Relaxed structures from a DFT study of these cases:
- a parallel bilayer of MoS2 in AbA BcB stacking; sites lettered from the bottom, anions in capitals
- a parallel bilayer of MoS2 midway between AbA BcB and AbA CaC stacking; sites lettered from the bottom, anions in capitals
- a parallel bilayer of MoS2 in AbA AbA stacking; sites lettered from the bottom, anions in capitals
- a parallel bilayer of MoS2 sliding from AbA BcB to AbA CaC stacking; sites lettered from the bottom, anions in capitals
- a parallel bilayer of MoS2 with its upper layer shifted 1/6 of the cell's long diagonal from AbA AbA stacking; sites lettered from the bottom, anions in capitals
- a parallel bilayer of MoS2 with its upper layer shifted 5/12 of the cell's long diagonal from AbA AbA stacking; sites lettered from the bottom, anions in capitals

They can include metastable forms, forms that only their symmetry keeps from distorting, and reference structures, such as a clean host or a free molecule. Many lattices were held, and may come from another functional.

A free-standing sheet (2 Mo and 4 S atoms), relaxed in r2SCAN+rVV10:
6
Lattice="2.7463 -1.5856 0 2.7463 1.5856 0 0 0 24" pbc="T T F"
S 0 0 7.026
Mo 1.831 0 8.584
S 0 0 10.143
S 0 0 13.857
Mo 1.831 0 15.416
S 0 0 16.974

A free-standing sheet (2 Mo and 4 S atoms), relaxed in r2SCAN+rVV10 with the layers' lateral shift held:
6
Lattice="2.7463 -1.5856 0 2.7463 1.5856 0 0 0 24" pbc="T T F"
S 0.003 0 7.154
Mo 1.831 0 8.712
S 5.49 0 10.271
S 0.918 0 13.729
Mo 2.746 0 15.288
S 0.913 0 16.846

A free-standing sheet (2 Mo and 4 S atoms), relaxed in r2SCAN+rVV10 with the layers' lateral shift held:
6
Lattice="2.7463 -1.5856 0 2.7463 1.5856 0 0 0 24" pbc="T T F"
S 5.491 0 7.3
Mo 1.831 0 8.859
S 0.001 0 10.417
S 2.287 0 13.583
Mo 4.12 0 15.141
S 2.29 0 16.7

A free-standing sheet (2 Mo and 4 S atoms), relaxed in rev-vdW-DF2:
6
Lattice="2.7394 -1.5816 0 2.7394 1.5816 0 0 0 24" pbc="T T F"
S 0 0 7.041
Mo 1.826 0 8.612
S 0 0 10.184
S 0 0 13.816
Mo 1.826 0 15.388
S 0 0 16.959

A free-standing sheet (2 Mo and 4 S atoms), relaxed in rev-vdW-DF2 with the layers' lateral shift held:
6
Lattice="2.7394 -1.5816 0 2.7394 1.5816 0 0 0 24" pbc="T T F"
S 0.003 0 7.161
Mo 1.827 0 8.732
S 5.476 0 10.304
S 0.916 0 13.696
Mo 2.739 0 15.268
S 0.911 0 16.839

A free-standing sheet (2 Mo and 4 S atoms), relaxed in rev-vdW-DF2 with the layers' lateral shift held:
6
Lattice="2.7394 -1.5816 0 2.7394 1.5816 0 0 0 24" pbc="T T F"
S 5.477 0 7.313
Mo 1.826 0 8.884
S 0.002 0 10.456
S 2.282 0 13.544
Mo 4.109 0 15.115
S 2.284 0 16.687

A free-standing sheet (2 Mo and 4 S atoms), relaxed in optB86b-vdW:
6
Lattice="2.7376 -1.5805 0 2.7376 1.5805 0 0 0 24" pbc="T T F"
S 0 0 7.037
Mo 1.825 0 8.608
S 0 0 10.181
S 0 0 13.819
Mo 1.825 0 15.392
S 0 0 16.963

A free-standing sheet (2 Mo and 4 S atoms), relaxed in optB86b-vdW with the layers' lateral shift held:
6
Lattice="2.7376 -1.5805 0 2.7376 1.5805 0 0 0 24" pbc="T T F"
S 0.003 0 7.154
Mo 1.825 0 8.725
S 5.472 0 10.298
S 0.915 0 13.702
Mo 2.737 0 15.275
S 0.91 0 16.846

A free-standing sheet (2 Mo and 4 S atoms), relaxed in optB86b-vdW:
6
Lattice="2.7376 -1.5805 0 2.7376 1.5805 0 0 0 24" pbc="T T F"
S 0 0 7.336
Mo 1.825 0 8.907
S 0 0 10.48
S 1.825 0 13.52
Mo 3.65 0 15.092
S 1.825 0 16.664

A free-standing sheet (2 Mo and 4 S atoms), relaxed in optB86b-vdW with the layers' lateral shift held:
6
Lattice="2.7376 -1.5805 0 2.7376 1.5805 0 0 0 24" pbc="T T F"
S 5.474 0 7.304
Mo 1.825 0 8.875
S 0.002 0 10.448
S 2.28 0 13.552
Mo 4.107 0 15.124
S 2.282 0 16.696

A free-standing sheet (2 Mo and 4 S atoms), relaxed in optB86b-vdW with the layers' lateral shift held:
6
Lattice="2.7376 -1.5805 0 2.7376 1.5805 0 0 0 24" pbc="T T F"
S 0 0 7.279
Mo 1.825 0 8.851
S 0 0 10.424
S 2.738 0 13.576
Mo 4.563 0 15.149
S 2.737 0 16.721

A free-standing sheet (2 Mo and 4 S atoms), relaxed in LDA:
6
Lattice="2.7023 -1.5602 0 2.7023 1.5602 0 0 0 24" pbc="T T F"
S 0 0 7.057
Mo 1.802 0 8.613
S 0 0 10.171
S 0 0 13.829
Mo 1.802 0 15.387
S 0 0 16.943

A free-standing sheet (2 Mo and 4 S atoms), relaxed in LDA with the layers' lateral shift held:
6
Lattice="2.7023 -1.5602 0 2.7023 1.5602 0 0 0 24" pbc="T T F"
S 0.002 0 7.202
Mo 1.802 0 8.759
S 5.402 0 10.317
S 0.903 0 13.683
Mo 2.702 0 15.241
S 0.899 0 16.798

A free-standing sheet (2 Mo and 4 S atoms), relaxed in LDA with the layers' lateral shift held:
6
Lattice="2.7023 -1.5602 0 2.7023 1.5602 0 0 0 24" pbc="T T F"
S 5.403 0 7.398
Mo 1.801 0 8.954
S 0.002 0 10.513
S 2.251 0 13.487
Mo 4.054 0 15.045
S 2.253 0 16.602

A free-standing sheet (2 Mo and 4 S atoms), relaxed in r2SCAN+rVV10 with the layers' lateral shift held:
6
Lattice="2.7463 -1.5856 0 2.7463 1.5856 0 0 0 24" pbc="T T F"
S 2.746 1.583 7.223
Mo 1.831 0 8.781
S 2.746 -1.582 10.34
S 2.746 0.393 13.66
Mo 4.577 0.397 15.219
S 2.746 0.399 16.777
